Relaxed structures from a DFT study of interstitial H next to interstitial H in TiO2 (I41/amd)

They can include metastable forms, forms that only their symmetry keeps from distorting, and reference structures, such as a clean host or a free molecule. Many lattices were held, and may come from another functional. Learned potentials proposed many of the starting structures, and made any amorphous part.

A supercell with the defect (2 H, 48 O and 24 Ti atoms, charge +2), relaxed in HSE06:
74
Lattice="0 0 -9.5809 7.5551 -7.5551 0 -9.4438 -1.8888 4.7904" pbc="T T T"
Ti 3.845 -4.731 -8.421
Ti -0.011 -0.968 -8.372
O 1.924 -4.701 -7.976
O -1.889 -0.932 -7.958
O -0.027 -4.677 -6.446
O 3.742 -4.742 -6.395
O 0 -0.956 -6.413
O -3.774 -0.903 -6.395
Ti 1.909 -8.513 -5.992
Ti 1.821 -4.713 -5.951
Ti -1.878 -0.921 -6
Ti -1.912 -4.671 -5.908
O 1.848 -6.608 -5.566
O 5.731 -6.592 -5.58
O -5.662 -2.831 -5.568
O -1.902 -2.818 -5.587
O 1.88 -2.83 -5.564
O -1.881 -6.621 -5.548
O -1.876 -8.515 -3.994
O 1.885 -8.501 -4.013
O -5.625 -4.725 -4.015
O -1.896 -4.711 -4.033
O 1.85 -4.72 -4.013
O -1.877 -0.933 -4.009
Ti -1.865 -6.661 -3.673
Ti 1.897 -6.622 -3.623
Ti 5.662 -6.598 -3.589
Ti -5.687 -2.82 -3.589
Ti -1.922 -2.785 -3.585
Ti 1.829 -2.811 -3.592
O 3.775 -6.624 -3.184
O -7.559 -2.876 -3.187
O -3.779 -2.814 -3.17
O -0.012 -2.82 -3.169
O -3.751 -6.656 -3.135
O -0.02 -6.655 -3.139
O 1.923 -6.622 -1.61
O 5.678 -6.623 -1.621
O -1.895 -2.919 -1.621
O -5.679 -2.792 -1.616
O 1.892 -2.819 -1.607
O -1.889 -6.298 -1.517
H -1.878 -5.332 -1.405
Ti 0.153 -6.659 -1.178
Ti -3.938 -6.63 -1.161
Ti 3.838 -6.633 -1.199
Ti -7.559 -2.844 -1.206
Ti -3.791 -2.828 -1.204
Ti 0.005 -2.846 -1.201
O -0.067 -8.488 -0.799
O -3.87 -4.709 -0.783
O 0.072 -4.719 -0.786
O 3.815 -4.723 -0.778
O -3.762 -0.953 -0.771
O -0.011 -0.956 -0.781
O -3.849 -6.613 0.785
O 0.091 -6.623 0.783
O 3.787 -6.614 0.774
O -0.066 -2.852 0.789
O -7.571 -2.825 0.771
O -3.713 -2.844 0.799
Ti 0.013 -8.504 1.204
Ti -3.931 -4.673 1.178
Ti 0.16 -4.703 1.161
Ti -3.774 -0.934 1.206
H -1.9 -6 1.404
O -1.889 -5.034 1.516
O 1.901 -8.539 1.615
O -1.883 -8.413 1.62
O -5.701 -4.712 1.61
O -3.758 -4.677 3.139
O 0.001 -8.519 3.17
Ti -1.855 -8.547 3.585
Ti -5.674 -4.711 3.623

A supercell with the defect (2 H, 48 O and 24 Ti atoms, charge +2), relaxed in PBEsol:
74
Lattice="0 0 -9.5809 7.5551 -7.5551 0 -9.4438 -1.8888 4.7904" pbc="T T T"
Ti 3.844 -4.729 -8.417
Ti -0.013 -0.971 -8.373
O 1.925 -4.701 -7.981
O -1.889 -0.922 -7.966
O -0.031 -4.664 -6.441
O 3.741 -4.743 -6.391
O 0 -0.966 -6.406
O -3.773 -0.89 -6.384
Ti 1.91 -8.511 -5.991
Ti 1.822 -4.714 -5.954
Ti -1.876 -0.918 -5.998
Ti -1.91 -4.674 -5.911
O -1.886 -6.619 -5.561
O 1.836 -6.606 -5.576
O 5.753 -6.589 -5.587
O -5.664 -2.831 -5.575
O -1.91 -2.816 -5.595
O 1.884 -2.831 -5.572
O -1.868 -8.517 -3.986
O 1.886 -8.501 -4.006
O -5.614 -4.726 -4.005
O -1.892 -4.713 -4.02
O 1.856 -4.721 -4.001
O -1.872 -0.93 -4.001
Ti -1.868 -6.658 -3.67
Ti 1.893 -6.619 -3.618
Ti 5.663 -6.597 -3.587
Ti -5.687 -2.821 -3.59
Ti -1.924 -2.79 -3.589
Ti 1.83 -2.813 -3.591
O 3.776 -6.628 -3.192
O -7.56 -2.888 -3.197
O -3.78 -2.814 -3.179
O -0.015 -2.824 -3.179
O -3.747 -6.668 -3.14
O -0.019 -6.661 -3.146
O 1.924 -6.619 -1.604
O 5.681 -6.62 -1.612
O -1.897 -2.938 -1.614
O -5.68 -2.781 -1.606
O 1.89 -2.816 -1.598
O -1.89 -6.265 -1.522
H -1.874 -5.28 -1.418
Ti 0.144 -6.658 -1.179
Ti -3.93 -6.626 -1.16
Ti 3.836 -6.63 -1.199
Ti -7.558 -2.845 -1.207
Ti -3.79 -2.827 -1.204
Ti 0.003 -2.846 -1.203
O -0.092 -8.489 -0.807
O -3.879 -4.708 -0.791
O 0.071 -4.721 -0.794
O 3.81 -4.723 -0.789
O -3.763 -0.952 -0.778
O -0.017 -0.958 -0.79
O -3.849 -6.611 0.794
O 0.102 -6.625 0.791
O 3.782 -6.613 0.781
O -0.087 -2.855 0.797
O -7.57 -2.825 0.778
O -3.685 -2.844 0.807
Ti 0.012 -8.505 1.204
Ti -3.922 -4.675 1.178
Ti 0.152 -4.706 1.16
Ti -3.774 -0.932 1.207
H -1.904 -6.052 1.418
O -1.888 -5.067 1.522
O 1.903 -8.551 1.606
O -1.881 -8.395 1.613
O -5.701 -4.713 1.604
O -3.759 -4.671 3.145
O 0.002 -8.518 3.179
Ti -1.854 -8.543 3.589
Ti -5.671 -4.713 3.618

A supercell with the defect (2 H, 48 O and 24 Ti atoms, charge +2), relaxed in RPBE:
74
Lattice="0 0 -9.5809 7.5551 -7.5551 0 -9.4438 -1.8888 4.7904" pbc="T T T"
Ti 3.844 -4.733 -8.419
Ti -0.017 -0.983 -8.376
O 1.926 -4.637 -7.986
O -1.89 -0.872 -7.97
O 3.74 -4.806 -6.386
O -0.033 -4.65 -6.429
O 0.001 -1.016 -6.402
O -3.771 -0.854 -6.365
Ti 1.912 -8.513 -5.993
Ti 1.822 -4.711 -5.953
Ti -1.872 -0.906 -5.995
Ti -1.91 -4.674 -5.911
O -1.874 -6.621 -5.567
O 1.806 -6.606 -5.59
O 5.821 -6.582 -5.592
O -5.639 -2.831 -5.582
O -1.934 -2.811 -5.608
O 1.931 -2.832 -5.577
O -1.844 -8.522 -3.973
O 1.861 -8.502 -3.999
O -5.584 -4.727 -3.991
O -1.904 -4.711 -4.015
O 1.865 -4.719 -3.984
O -1.855 -0.924 -3.984
Ti -1.867 -6.659 -3.67
Ti 1.889 -6.62 -3.621
Ti 5.669 -6.592 -3.582
Ti -5.69 -2.82 -3.588
Ti -1.926 -2.789 -3.596
Ti 1.835 -2.812 -3.586
O -3.745 -6.683 -3.152
O -0.022 -6.641 -3.15
O 3.774 -6.642 -3.208
O -7.562 -2.924 -3.216
O -3.781 -2.791 -3.185
O -0.017 -2.831 -3.191
O 1.923 -6.662 -1.599
O 5.683 -6.613 -1.599
O -1.899 -2.988 -1.608
O 1.892 -2.801 -1.582
O -5.686 -2.734 -1.592
O -1.893 -6.233 -1.497
H -1.879 -5.255 -1.432
Ti 0.14 -6.66 -1.176
Ti -3.931 -6.628 -1.157
Ti 3.831 -6.632 -1.205
Ti -0.003 -2.852 -1.208
Ti -7.561 -2.845 -1.208
Ti -3.788 -2.827 -1.204
O -0.149 -8.484 -0.822
O -3.938 -4.705 -0.807
O 0.12 -4.723 -0.803
O 3.801 -4.725 -0.807
O -3.729 -0.956 -0.784
O -0.034 -0.964 -0.807
O -3.898 -6.609 0.803
O 0.161 -6.628 0.807
O 3.735 -6.612 0.787
O -0.155 -2.861 0.802
O -7.603 -2.821 0.783
O -3.629 -2.848 0.822
Ti 0.01 -8.506 1.204
Ti -3.918 -4.672 1.175
Ti 0.153 -4.705 1.157
Ti -3.772 -0.932 1.207
H -1.899 -6.078 1.432
O -1.884 -5.099 1.497
O 1.908 -8.599 1.592
O -1.878 -8.344 1.608
O -5.701 -4.671 1.599
O 0.003 -8.542 3.185
O -3.755 -4.691 3.15
Ti -1.851 -8.544 3.596
Ti -5.667 -4.712 3.621

A supercell with the defect (2 H, 48 O and 24 Ti atoms, charge +2), relaxed in r2SCAN:
74
Lattice="0 0 -9.5809 7.5551 -7.5551 0 -9.4438 -1.8888 4.7904" pbc="T T T"
Ti 3.841 -4.73 -8.418
Ti -0.011 -0.971 -8.374
O 1.925 -4.682 -7.982
O -1.889 -0.904 -7.965
O 3.741 -4.762 -6.389
O -0.03 -4.67 -6.439
O 0 -0.985 -6.406
O -3.772 -0.894 -6.383
Ti 1.907 -8.511 -5.993
Ti 1.825 -4.714 -5.954
Ti -1.878 -0.917 -5.997
Ti -1.912 -4.675 -5.913
O -1.874 -6.62 -5.559
O 1.841 -6.608 -5.579
O 5.769 -6.588 -5.589
O -5.65 -2.832 -5.575
O -1.907 -2.818 -5.596
O 1.901 -2.833 -5.571
O -1.871 -8.515 -3.985
O 1.872 -8.501 -4.006
O -5.619 -4.725 -4.002
O -1.903 -4.712 -4.022
O 1.848 -4.72 -3.999
O -1.874 -0.929 -4
Ti -1.866 -6.657 -3.669
Ti 1.896 -6.623 -3.62
Ti 5.666 -6.596 -3.589
Ti -5.684 -2.821 -3.589
Ti -1.919 -2.791 -3.589
Ti 1.833 -2.816 -3.591
O 3.774 -6.623 -3.194
O -7.561 -2.883 -3.198
O -3.78 -2.799 -3.177
O -0.016 -2.815 -3.178
O -3.748 -6.662 -3.142
O -0.021 -6.647 -3.144
O 1.926 -6.64 -1.605
O 5.682 -6.629 -1.612
O -1.896 -2.952 -1.614
O -5.68 -2.782 -1.603
O 1.892 -2.82 -1.596
O -1.889 -6.274 -1.505
H -1.88 -5.302 -1.41
Ti 0.146 -6.657 -1.176
Ti -3.93 -6.627 -1.162
Ti 3.834 -6.628 -1.2
Ti -7.563 -2.845 -1.206
Ti -3.792 -2.825 -1.204
Ti 0 -2.847 -1.202
O -0.092 -8.489 -0.811
O -3.885 -4.709 -0.793
O 0.093 -4.721 -0.794
O 3.818 -4.723 -0.792
O -3.745 -0.954 -0.778
O -0.015 -0.96 -0.79
O -3.871 -6.611 0.794
O 0.107 -6.623 0.793
O 3.766 -6.611 0.78
O -0.103 -2.856 0.798
O -7.588 -2.823 0.778
O -3.686 -2.844 0.811
Ti 0.014 -8.508 1.204
Ti -3.924 -4.675 1.176
Ti 0.152 -4.705 1.162
Ti -3.77 -0.933 1.206
H -1.898 -6.03 1.41
O -1.889 -5.058 1.505
O 1.903 -8.55 1.603
O -1.882 -8.38 1.614
O -5.704 -4.693 1.605
O -3.757 -4.685 3.143
O 0.002 -8.533 3.177
Ti -1.858 -8.542 3.589
Ti -5.674 -4.71 3.62
